Relaxed structures: I-4 Ni3P(100) on C2/c Li3TaO4(001)

2 cells of Ni3P(100) on 2 of Li3TaO4(001), with [001] along [100]; the film is strained by −2.4% and −4.4% in the plane and +5.0% along its normal. The learned potential PET-MAD placed the film on the substrate, for up to three pairs of terminations. DFT then relaxed up to 6 Å on each side of the interface, with the rest of the substrate held and the rest of the film rigid, and the same atoms of each slab alone.

The strained slab of I-4 Ni3P(100) alone (72 Ni and 24 P atoms), relaxed in r2SCAN+rVV10:
96
Lattice="5.9516 5.9714 0 -5.9912 5.9714 0 0 0 26.88" pbc="T T F"
Ni -0.236 3.93 6.897
Ni 2.74 6.916 6.897
Ni -0.737 1.381 7.059
P -2.258 4.347 7.07
Ni 2.239 4.367 7.058
P 0.718 7.333 7.07
Ni -1.184 6.327 7.364
Ni 1.791 9.313 7.364
P -4.792 7.062 7.711
P -1.816 10.048 7.711
Ni -2.886 8.062 7.908
Ni 0.089 11.047 7.908
Ni -2 2.613 8.438
Ni 0.976 5.599 8.438
Ni -3.445 5.532 8.568
Ni -0.469 8.518 8.567
Ni 0.768 3.003 8.697
Ni 3.744 5.989 8.697
Ni -1.146 4.777 9.219
Ni 1.83 7.762 9.219
P -1.799 6.898 9.464
P 1.177 9.884 9.464
Ni -0.134 0.917 9.617
Ni 2.842 3.902 9.616
Ni -3.779 7.477 10.185
Ni -0.804 10.463 10.185
P -0.823 2.914 10.27
P 2.153 5.899 10.27
Ni -2.925 3.646 10.616
Ni 0.051 6.632 10.616
Ni 0.768 4.281 11.003
Ni 3.744 7.267 11.003
Ni -4.621 5.415 11.13
Ni -1.645 8.401 11.13
Ni -2.149 5.812 11.411
Ni 0.827 8.798 11.411
P 2.367 2.915 11.823
P 5.343 5.901 11.823
Ni 0.363 1.917 11.901
Ni 3.339 4.902 11.901
Ni -1.315 3.566 12.524
Ni 1.661 6.552 12.524
P -0.317 5.565 12.587
P 2.659 8.551 12.587
Ni -3.43 7.054 12.977
Ni -0.454 10.04 12.977
Ni -3.784 4.56 13.255
Ni -0.808 7.546 13.255
Ni 1.036 3.971 13.421
Ni 4.012 6.957 13.421
Ni -5.585 6.3 13.791
Ni -2.61 9.285 13.791
P -0.306 2.387 14.187
Ni -1.722 5.402 14.242
P 2.67 5.373 14.187
Ni 1.254 8.387 14.242
Ni -2.319 3.033 14.808
Ni 0.657 6.019 14.808
P -2.34 7.394 14.875
P 0.636 10.38 14.875
Ni 1.569 2.133 15.235
Ni 4.545 5.119 15.235
Ni -3.713 5.736 15.645
Ni -0.737 8.722 15.645
Ni -0.205 3.963 15.758
Ni 2.77 6.949 15.758
Ni -0.671 1.312 16.047
Ni 2.305 4.298 16.047
P -2.172 4.37 16.555
Ni -1.179 6.34 16.56
P 0.803 7.355 16.555
Ni 1.796 9.325 16.56
Ni -2.811 8.004 17.089
Ni 0.165 10.99 17.089
P -4.79 7.029 17.164
P -1.814 10.015 17.164
Ni -1.936 2.515 17.629
Ni 1.04 5.501 17.629
Ni 0.639 3.037 17.771
Ni 3.615 6.022 17.771
Ni -3.537 5.448 18.132
Ni -0.561 8.434 18.132
Ni -1.182 4.749 18.502
Ni 1.794 7.734 18.502
Ni -0.21 0.907 18.737
Ni 2.766 3.893 18.737
P -1.985 6.852 18.999
P 0.991 9.837 18.999
Ni -3.949 7.674 19.281
Ni -0.973 10.659 19.281
P -0.815 2.797 19.634
Ni -2.956 3.522 19.628
P 2.161 5.783 19.634
Ni 0.019 6.507 19.628
Ni 0.758 4.15 19.942
Ni 3.734 7.136 19.942

The interface (60 Li, 72 Ni, 80 O, 24 P and 20 Ta atoms), relaxed in r2SCAN+rVV10:
256
Lattice="5.9516 5.9714 0 -5.9912 5.9714 0 0 0 48" pbc="T T F"
O -0.949 3.635 7.032
O -0.969 9.607 7.032
O -3.479 6.938 7.076
O 2.492 6.938 7.076
Li 0.892 2.075 7.237
Li 0.873 8.047 7.237
Li 0.328 5.115 7.313
Li -2.321 5.215 7.284
Li 3.65 5.215 7.284
Li 0.308 11.086 7.313
O -0.701 0.812 7.441
O -0.721 6.783 7.441
Ta -2.029 2.138 7.506
O -3.65 3.66 7.519
O 2.321 3.66 7.519
Ta -2.049 8.109 7.506
O -2.255 2.321 9.388
Ta 2.016 3.764 9.416
O 0.756 5.145 9.375
Li -3.846 6.714 9.358
Li 2.125 6.714 9.358
O -2.275 8.293 9.388
Ta 1.996 9.735 9.416
O 0.736 11.117 9.375
Li -0.452 0.715 9.457
O 0.841 2.291 9.511
O -2.344 5.139 9.548
O 3.627 5.139 9.548
Li -0.472 6.687 9.457
O 0.821 8.263 9.511
Li -0.775 3.753 9.602
Li -0.795 9.725 9.602
O -3.632 3.819 11.414
O 2.339 3.819 11.414
Li 0.757 1.998 11.5
Ta -2.261 5.429 11.51
Ta 3.711 5.429 11.51
O -0.824 6.645 11.454
O 5.147 6.645 11.454
Li 0.737 7.97 11.5
Li -2.291 8.23 11.454
Li 3.681 8.23 11.454
O -0.828 3.833 11.609
Li -5.246 5.319 11.619
Li 0.726 5.319 11.619
O -3.675 6.668 11.569
O 2.296 6.668 11.569
O -0.848 9.804 11.609
O 0.669 2.297 13.516
Li 2.236 3.648 13.483
O -2.173 5.127 13.474
O 3.798 5.127 13.474
O 0.65 8.268 13.516
Li 2.216 9.62 13.483
O -2.179 2.3 13.62
Ta -0.755 3.532 13.564
Li -3.76 6.976 13.571
Li 2.211 6.976 13.571
O -2.199 8.271 13.62
Ta -0.775 9.503 13.564
O 0.639 5.145 13.662
Li -0.758 6.706 13.667
Li 5.213 6.706 13.667
O 0.619 11.117 13.662
O -0.673 3.829 15.529
Li -2.239 5.22 15.525
Li 3.733 5.22 15.525
O -0.693 9.8 15.529
Ta -5.036 5.227 15.628
Ta 0.936 5.227 15.628
O -3.809 6.656 15.572
O 2.163 6.656 15.572
Li -2.519 8.221 15.621
Li 3.452 8.221 15.621
O -0.645 0.669 15.718
Li 0.829 2.236 15.709
O -3.796 3.807 15.675
O 2.175 3.807 15.675
O -0.665 6.641 15.718
Li 0.809 8.208 15.709
Li -0.844 3.74 17.599
O 0.63 5.307 17.589
O -2.21 8.14 17.632
O 3.761 8.14 17.632
Li -0.864 9.711 17.599
O 0.61 11.278 17.589
Li -3.487 3.726 17.687
Li 2.484 3.726 17.687
O -2.198 5.292 17.735
O 3.774 5.292 17.735
Ta -0.97 6.72 17.679
Ta 5.001 6.72 17.679
O 0.658 2.147 17.778
Li -3.768 6.727 17.782
Li 2.204 6.727 17.782
O 0.639 8.119 17.778
O -0.654 0.831 19.645
Li -5.248 5.242 19.64
Li 0.723 5.242 19.64
O -0.674 6.802 19.645
Ta 0.74 2.445 19.744
O 2.164 3.676 19.688
Li -2.246 4.971 19.736
Li 3.725 4.971 19.736
Ta 0.72 8.416 19.744
O 2.144 9.648 19.688
Li -2.251 2.328 19.824
O -0.685 3.679 19.791
O -3.833 6.82 19.834
O 2.139 6.82 19.834
Li -2.271 8.299 19.824
O -0.704 9.651 19.791
O 0.82 2.147 21.702
O 3.629 5.274 21.745
Li -0.76 6.64 21.733
Li 5.211 6.626 21.708
O 0.801 8.11 21.7
Li -0.756 3.98 21.802
O -5.17 5.285 21.845
O -2.33 5.29 21.753
Ta -3.758 6.526 21.799
Ta 2.21 6.505 21.79
Li -0.798 9.96 21.793
Li -3.734 3.72 21.868
Li 2.224 3.714 21.884
O 0.795 5.273 21.858
O 3.612 8.114 21.889
O -2.364 8.157 21.894
O -3.662 6.828 23.745
Ta -2.029 2.191 23.842
O -0.821 3.643 23.79
O 2.279 6.805 23.761
Li 0.729 8.225 23.753
O -0.818 9.651 23.807
Li 0.438 11.206 23.825
Li 0.808 2.277 23.866
Li -2.119 5.249 23.857
Li 0.578 5.174 23.891
O -0.811 6.825 23.915
O 5.149 6.757 23.876
Ta -2.065 8.247 23.858
Li 3.745 5.197 23.98
O 2.288 9.574 23.956
O 2.336 3.65 24.066
Li -0.77 3.806 25.804
O -5.127 5.215 25.794
Li -3.769 6.725 25.801
Li 2.025 6.735 25.816
O -2.316 8.248 25.831
O 3.663 8.219 25.799
Li -0.523 0.604 25.887
Ta -3.795 3.93 25.864
O 0.798 5.066 25.881
O -2.312 5.174 25.867
Li -0.875 6.54 25.903
O 0.858 2.269 25.965
O 3.641 5.133 25.985
Li -0.701 9.743 26.023
Ta 2.226 3.716 26.13
O 0.88 8.457 26.215
Ni 3.744 7.876 27.717
Ni 0.487 2.381 27.823
Ni 0.49 4.864 27.766
Ni 3.473 5.394 27.852
Ni 1.11 8.697 28.266
P -2.834 3.812 28.419
Ni -1.901 5.762 28.501
P 0.111 6.792 28.463
P 3.416 3.49 28.823
P 0.427 0.508 28.851
Ni -3.529 7.524 29.04
Ni -0.532 10.482 29.035
Ni -0.955 3.448 29.427
Ni 2.01 6.446 29.437
Ni 1.483 3.879 29.727
Ni -4.049 5.108 29.727
Ni 4.444 6.864 29.732
Ni -1.077 8.09 29.74
Ni 2.661 8.683 30.242
Ni -0.286 5.689 30.312
P 0.586 9.375 30.544
P -2.417 6.406 30.591
Ni 0.601 1.786 30.684
Ni 3.592 4.759 30.667
P -1.399 2.451 31.341
P 1.601 5.42 31.338
Ni -3.01 8.392 31.314
Ni -0.019 11.37 31.304
Ni -2.139 4.52 31.691
Ni 0.85 7.506 31.68
Ni 0.224 3.839 32.094
Ni 3.206 6.824 32.081
Ni -3.915 6.243 32.232
Ni -0.924 9.224 32.214
Ni -1.317 6.745 32.497
Ni 1.649 9.726 32.492
P 1.579 2.25 32.926
P 4.564 5.228 32.915
Ni -0.398 1.274 32.981
Ni 2.584 4.265 32.983
Ni -2.057 2.932 33.61
Ni 0.919 5.918 33.61
P -1.076 4.913 33.673
P 1.9 7.898 33.673
Ni -2.575 8.021 34.062
Ni 0.4 11.007 34.062
Ni -3.059 5.397 34.341
Ni -0.083 8.383 34.341
Ni 0.522 3.565 34.507
Ni 3.498 6.551 34.507
Ni 1.187 1.222 34.877
Ni 4.163 4.208 34.877
P -0.874 1.926 35.273
P 2.102 4.912 35.273
Ni -0.917 6.318 35.328
Ni 2.058 9.304 35.328
Ni -1.527 3.937 35.894
Ni 1.449 6.923 35.894
P -2.912 6.93 35.961
P 0.064 9.915 35.961
Ni 2.362 3.038 36.321
Ni 5.337 6.024 36.321
Ni -4.234 5.322 36.731
Ni -1.258 8.308 36.731
Ni 0.526 4.807 36.843
Ni 3.502 7.792 36.843
Ni 0.199 2.295 37.133
Ni 3.175 5.281 37.133
P -2.863 3.787 37.641
Ni -1.854 5.773 37.646
P 0.113 6.772 37.641
Ni 1.122 8.758 37.646
P -5.531 6.395 38.25
Ni -3.524 7.398 38.175
P -2.555 9.381 38.25
Ni -0.548 10.384 38.175
Ni -1.008 3.557 38.715
Ni 1.968 6.542 38.715
Ni 1.455 3.965 38.857
Ni 4.431 6.951 38.857
Ni -3.945 5.147 39.218
Ni -0.97 8.133 39.218
Ni -0.263 5.78 39.588
Ni 2.713 8.766 39.588
Ni 0.606 1.835 39.823
Ni 3.582 4.821 39.823
P -2.368 6.577 40.085
P 0.608 9.562 40.085
Ni -3.197 8.538 40.367
Ni -0.221 11.523 40.367
P -1.286 2.434 40.72
Ni -2.017 4.573 40.714
P 1.69 5.42 40.72
Ni 0.959 7.559 40.714
Ni 0.342 3.843 41.028
Ni 3.318 6.828 41.028

The interface (60 Li, 72 Ni, 80 O, 24 P and 20 Ta atoms), relaxed in r2SCAN+rVV10:
256
Lattice="5.9516 5.9714 0 -5.9912 5.9714 0 0 0 48" pbc="T T F"
O -0.949 3.635 6.961
O -3.479 6.938 7.005
O 2.492 6.938 7.005
O -0.969 9.607 6.961
Li 0.892 2.075 7.166
Li 0.328 5.115 7.242
Li -2.321 5.215 7.213
Li 3.65 5.215 7.213
Li 0.873 8.047 7.166
Li 0.308 11.086 7.242
O -0.701 0.812 7.37
Ta -2.029 2.138 7.435
O -3.65 3.66 7.448
O 2.321 3.66 7.448
O -0.721 6.783 7.37
Ta -2.049 8.109 7.435
O -2.255 2.321 9.317
Ta 2.016 3.764 9.345
O 0.756 5.145 9.304
Li -3.846 6.714 9.287
Li 2.125 6.714 9.287
O -2.275 8.293 9.317
Ta 1.996 9.735 9.345
O 0.736 11.117 9.304
Li -0.452 0.715 9.386
O 0.841 2.291 9.44
Li -0.472 6.687 9.386
O 0.821 8.263 9.44
Li -0.775 3.753 9.531
O -2.344 5.139 9.477
O 3.627 5.139 9.477
Li -0.795 9.725 9.531
O -3.632 3.819 11.343
O 2.339 3.819 11.343
Li 0.757 1.998 11.43
Ta -2.261 5.429 11.439
Ta 3.711 5.429 11.439
O -0.824 6.645 11.383
O 5.147 6.645 11.383
Li 0.737 7.97 11.43
Li -2.291 8.23 11.383
Li 3.681 8.23 11.383
O -0.828 3.833 11.538
Li -5.246 5.319 11.548
Li 0.726 5.319 11.548
O -3.675 6.668 11.499
O 2.296 6.668 11.499
O -0.848 9.804 11.538
O 0.669 2.297 13.446
Li 2.236 3.648 13.412
O -2.173 5.127 13.403
O 3.798 5.127 13.403
O 0.65 8.268 13.446
Li 2.216 9.62 13.412
O -2.179 2.3 13.549
Ta -0.755 3.532 13.493
Li -3.76 6.976 13.501
Li 2.211 6.976 13.501
O -2.199 8.271 13.549
Ta -0.775 9.503 13.493
O 0.639 5.145 13.591
Li -0.758 6.706 13.596
Li 5.213 6.706 13.596
O 0.619 11.117 13.591
O -0.673 3.829 15.459
Li -2.239 5.22 15.454
Li 3.733 5.22 15.454
O -3.809 6.656 15.501
O 2.163 6.656 15.501
Li -2.519 8.221 15.55
Li 3.452 8.221 15.55
O -0.693 9.8 15.459
O -0.645 0.669 15.647
Li 0.829 2.236 15.638
O -3.796 3.807 15.604
O 2.175 3.807 15.604
Ta -5.036 5.227 15.557
Ta 0.936 5.227 15.557
O -0.665 6.641 15.647
Li 0.809 8.208 15.638
Li -0.844 3.74 17.528
O 0.63 5.307 17.518
Li -0.864 9.711 17.528
O 0.61 11.278 17.518
Li -3.487 3.726 17.616
Li 2.484 3.726 17.616
Ta -0.97 6.72 17.608
Ta 5.001 6.72 17.608
O -2.21 8.14 17.561
O 3.761 8.14 17.561
O 0.658 2.147 17.707
O -2.198 5.292 17.664
O 3.774 5.292 17.664
Li -3.768 6.727 17.711
Li 2.204 6.727 17.711
O 0.639 8.119 17.707
O -0.654 0.831 19.574
O 2.164 3.676 19.617
Li -5.248 5.242 19.57
Li 0.723 5.242 19.57
O -0.674 6.802 19.574
O 2.144 9.648 19.617
Ta 0.74 2.445 19.673
O -0.685 3.679 19.72
Li -2.246 4.971 19.665
Li 3.725 4.971 19.665
Ta 0.72 8.416 19.673
O -0.704 9.651 19.72
Li -2.251 2.328 19.753
O -3.833 6.82 19.763
O 2.139 6.82 19.763
Li -2.271 8.299 19.753
O 0.817 2.136 21.634
Li -0.758 6.629 21.611
O 0.795 8.122 21.63
Li -0.76 3.974 21.728
O -2.328 5.273 21.666
O 3.639 5.289 21.689
Ta -3.75 6.519 21.715
Ta 2.218 6.522 21.732
Li 5.214 6.637 21.673
Li -0.786 9.959 21.723
Li -3.719 3.723 21.755
Li 2.234 3.713 21.818
O -5.164 5.276 21.77
O 0.796 5.294 21.781
O -2.359 8.119 21.804
O 3.581 8.158 21.836
Li 0.77 8.251 23.646
Li 0.757 2.214 23.715
O -0.853 3.7 23.73
Li -2.157 5.22 23.721
O -3.632 6.768 23.674
O 2.276 6.84 23.698
O -0.806 9.62 23.733
O -0.823 0.827 23.797
Ta -2.055 2.253 23.814
Li 0.465 5.258 23.8
Ta -2.026 8.179 23.785
Li 0.566 11.108 23.758
O 2.3 3.616 23.863
Li 3.82 5.216 23.851
O -0.783 6.777 23.85
O -3.661 3.671 23.999
Li -0.44 0.684 25.681
O -5.112 5.15 25.676
O -2.356 8.221 25.672
O -2.334 2.335 25.753
O 0.767 2.262 25.824
Ta 2.052 3.788 25.794
O 0.751 5.128 25.818
Li -3.751 6.724 25.759
O 3.554 5.069 25.868
Li 2.253 6.721 25.885
Li -0.759 9.778 25.877
Li -0.806 3.789 26.015
Ta -3.796 3.852 25.987
Li -0.51 6.747 26.049
O 0.873 8.38 26.34
O -2.363 5.119 26.398
Ni 0.596 1.941 27.818
Ni 3.586 4.921 27.847
P 2.57 2.972 28.214
P 5.505 5.993 28.167
Ni -2.023 5.775 28.251
Ni 1.038 8.772 28.277
Ni -4.453 5.339 28.619
Ni 0.95 4.335 28.703
Ni 3.899 7.342 28.676
Ni -1.427 8.343 28.666
Ni -2.702 3.679 29.092
Ni 0.28 6.654 29.115
P -0.653 2.984 29.324
P 2.331 5.969 29.343
Ni -3.612 7.386 29.625
Ni -0.636 10.413 29.632
Ni -0.047 0.993 30.125
Ni 2.943 3.977 30.15
P -1.589 6.794 30.156
P 1.385 9.794 30.174
Ni -0.841 4.79 30.503
Ni 2.131 7.78 30.512
Ni -3.194 5.393 30.957
Ni -0.221 8.384 30.955
Ni 0.907 3.064 31.092
Ni 3.884 6.055 31.105
Ni -1.676 2.584 31.308
Ni 1.3 5.566 31.321
P -4.551 7.052 31.751
Ni -2.565 8.034 31.847
P -1.573 10.036 31.762
Ni 0.411 11.032 31.847
P -1.891 4.377 32.51
Ni -0.922 6.354 32.455
P 1.081 7.366 32.511
Ni 2.054 9.345 32.454
Ni -0.411 1.324 32.886
Ni 2.567 4.306 32.894
Ni 0.086 3.923 33.194
Ni 3.058 6.911 33.2
Ni -3.495 5.752 33.361
Ni -0.517 8.736 33.36
Ni 1.83 2.131 33.727
Ni 4.806 5.117 33.727
P -2.1 7.398 34.122
P 0.876 10.383 34.122
Ni -2.057 3.006 34.177
Ni 0.919 5.992 34.177
Ni -1.478 5.394 34.749
Ni 1.498 8.38 34.749
P -0.046 2.377 34.807
P 2.93 5.363 34.807
Ni -5.318 6.289 35.201
Ni -2.343 9.275 35.201
Ni 1.296 3.97 35.568
Ni 4.272 6.955 35.568
Ni -3.524 4.546 35.735
Ni -0.548 7.532 35.735
Ni -3.149 7.022 36.016
Ni -0.173 10.008 36.016
P -0.095 5.563 36.432
P 2.881 8.549 36.432
Ni -1.092 3.559 36.492
Ni 1.884 6.545 36.492
Ni 0.603 1.925 37.049
Ni 3.579 4.911 37.049
P 2.618 2.908 37.138
P 5.594 5.894 37.138
Ni -1.908 5.774 37.619
Ni 1.068 8.76 37.619
Ni -4.386 5.348 37.828
Ni -1.41 8.333 37.828
Ni 1.022 4.281 37.957
Ni 3.998 7.266 37.957
Ni -2.667 3.62 38.444
Ni 0.309 6.606 38.444
P -0.567 2.931 38.697
P 2.409 5.917 38.697
Ni -3.541 7.431 38.709
Ni -0.565 10.416 38.709
Ni 0.088 0.862 39.285
Ni 3.064 3.848 39.285
P -1.53 6.778 39.605
P 1.446 9.764 39.605
Ni -0.817 4.74 39.832
Ni 2.159 7.726 39.832
Ni -3.269 5.501 40.216
Ni -0.293 8.487 40.216
Ni 0.95 2.975 40.272
Ni 3.925 5.961 40.272
Ni -1.555 2.372 40.447
Ni 1.421 5.357 40.447
Ni -2.698 8.001 40.959
Ni 0.278 10.986 40.959
P -4.658 6.975 41.115
P -1.683 9.96 41.115

The strained slab of I-4 Ni3P(100) alone (72 Ni and 24 P atoms), relaxed in r2SCAN+rVV10:
96
Lattice="5.9516 5.9714 0 -5.9912 5.9714 0 0 0 26.88" pbc="T T F"
P 2.514 2.791 6.761
P 5.49 5.777 6.761
Ni 0.562 1.758 6.915
Ni 3.537 4.744 6.915
Ni -2.074 5.854 7.447
Ni 0.902 8.839 7.447
Ni -4.478 5.39 7.601
Ni -1.502 8.376 7.601
Ni 1.043 4.158 7.68
Ni 4.018 7.143 7.68
Ni -2.717 3.636 8.07
Ni 0.258 6.622 8.07
P -0.671 2.913 8.268
P 2.305 5.899 8.268
Ni -3.615 7.514 8.586
Ni -0.639 10.5 8.586
Ni 0.006 0.917 9.167
Ni 2.981 3.902 9.167
P -1.567 6.876 9.197
P 1.409 9.862 9.197
Ni -0.868 4.767 9.435
Ni 2.108 7.752 9.435
Ni -3.191 5.468 9.925
Ni -0.215 8.454 9.925
Ni 0.873 3.057 10.036
Ni 3.849 6.043 10.036
Ni -1.686 2.544 10.258
Ni 1.29 5.53 10.258
P -4.563 7.07 10.764
Ni -2.563 8.034 10.85
P -1.587 10.055 10.764
Ni 0.413 11.02 10.85
Ni -0.922 6.328 11.412
Ni 2.054 9.314 11.412
P -1.893 4.346 11.453
P 1.082 7.332 11.453
Ni -0.43 1.318 11.88
Ni 2.546 4.303 11.88
Ni 0.077 3.915 12.166
Ni 3.053 6.901 12.166
Ni -3.484 5.726 12.335
Ni -0.508 8.711 12.335
Ni 1.827 2.121 12.703
Ni 4.803 5.107 12.703
P -2.103 7.388 13.098
P 0.873 10.373 13.098
Ni -2.06 2.996 13.154
Ni 0.916 5.982 13.154
Ni -1.481 5.384 13.725
Ni 1.495 8.37 13.725
P -0.049 2.367 13.783
P 2.927 5.353 13.783
Ni -5.322 6.279 14.177
Ni -2.346 9.265 14.177
Ni 1.293 3.96 14.544
Ni 4.269 6.945 14.544
Ni -3.527 4.536 14.711
Ni -0.551 7.522 14.711
Ni -3.152 7.012 14.992
Ni -0.177 9.998 14.992
P -0.098 5.553 15.408
P 2.878 8.539 15.408
Ni -1.095 3.549 15.468
Ni 1.881 6.535 15.468
Ni 0.6 1.915 16.026
Ni 3.576 4.901 16.026
P 2.615 2.898 16.114
P 5.591 5.884 16.114
Ni -1.911 5.764 16.595
Ni 1.065 8.75 16.595
Ni -4.389 5.337 16.805
Ni -1.413 8.323 16.805
Ni 1.019 4.271 16.933
Ni 3.995 7.256 16.933
Ni -2.67 3.61 17.421
Ni 0.306 6.595 17.421
P -0.57 2.921 17.673
P 2.406 5.907 17.673
Ni -3.544 7.42 17.686
Ni -0.569 10.406 17.686
Ni 0.085 0.852 18.261
Ni 3.061 3.838 18.261
P -1.533 6.768 18.581
P 1.443 9.754 18.581
Ni -0.82 4.73 18.808
Ni 2.156 7.716 18.808
Ni 0.946 2.965 19.248
Ni -3.272 5.491 19.192
Ni 3.922 5.951 19.248
Ni -0.296 8.477 19.192
Ni -1.558 2.362 19.423
Ni 1.418 5.348 19.423
Ni -2.701 7.991 19.935
Ni 0.275 10.976 19.935
P -4.662 6.965 20.092
P -1.686 9.95 20.092
